Relaxed structures: I41/amd CaCrO4(100) on P21/m V2O5(001)

1 cell of CaCrO4(100) on 2 of V2O5(001), with [001] along [100]; the film is strained by −0.1% and −1.7% in the plane and +0.5% along its normal. The learned potential PET-MAD placed the film on the substrate, for up to three pairs of terminations. DFT then relaxed up to 6 Å on each side of the interface, with the rest of the substrate held and the rest of the film rigid, and the same atoms of each slab alone.

The strained slab of I41/amd CaCrO4(100) alone (10 Ca, 10 Cr and 40 O atoms), relaxed in r2SCAN+rVV10:
60
Lattice="0 6.2482 0 -7.0981 0 0 0 0 30.24" pbc="T T F"
O -6.297 1.101 6.62
O -2.779 1.563 6.621
O -5.021 3.156 7.831
O -0.505 3.162 7.789
O -4.056 5.759 7.834
O -1.473 5.754 7.794
Cr -2.761 0.539 7.856
Cr -6.315 2.128 7.853
Ca -2.762 3.639 7.977
Ca -6.314 5.276 7.976
O -6.341 1.167 9.195
O -2.736 1.503 9.196
O -2.756 4.223 10.223
O -6.33 4.697 10.223
O -4.063 0.001 11.475
Ca -6.323 0.579 11.487
Ca -2.764 2.094 11.488
O -5.024 2.671 11.477
O -0.514 2.707 11.548
Cr -6.304 3.689 11.518
Cr -2.783 5.232 11.517
O -1.475 6.213 11.549
O -2.849 4.255 12.824
O -6.24 4.666 12.825
O -6.397 1.133 13.788
O -2.692 1.545 13.789
Cr -2.786 0.579 15.12
Cr -6.301 2.096 15.121
O -4.99 3.105 15.123
O -0.476 3.099 15.122
Ca -2.757 3.698 15.12
Ca -6.329 5.225 15.121
O -4.097 5.819 15.119
O -1.513 5.826 15.117
O -6.398 1.131 16.452
O -2.691 1.542 16.453
O -2.848 4.257 17.415
O -6.241 4.669 17.417
O -0.515 2.714 18.698
Cr -6.302 3.692 18.724
Cr -2.786 5.232 18.724
O -1.475 6.21 18.702
O -4.064 0.002 18.76
Ca -6.324 0.58 18.752
Ca -2.765 2.094 18.751
O -5.024 2.673 18.758
O -2.769 4.224 20.018
O -6.322 4.696 20.02
O -6.332 1.171 21.046
O -2.754 1.502 21.046
Ca -2.769 3.64 22.254
Ca -6.318 5.272 22.259
Cr -2.765 0.538 22.386
Cr -6.321 2.128 22.391
O -5.025 3.152 22.438
O -0.51 3.159 22.449
O -4.059 5.762 22.426
O -1.476 5.757 22.441
O -6.317 1.096 23.621
O -2.772 1.565 23.619
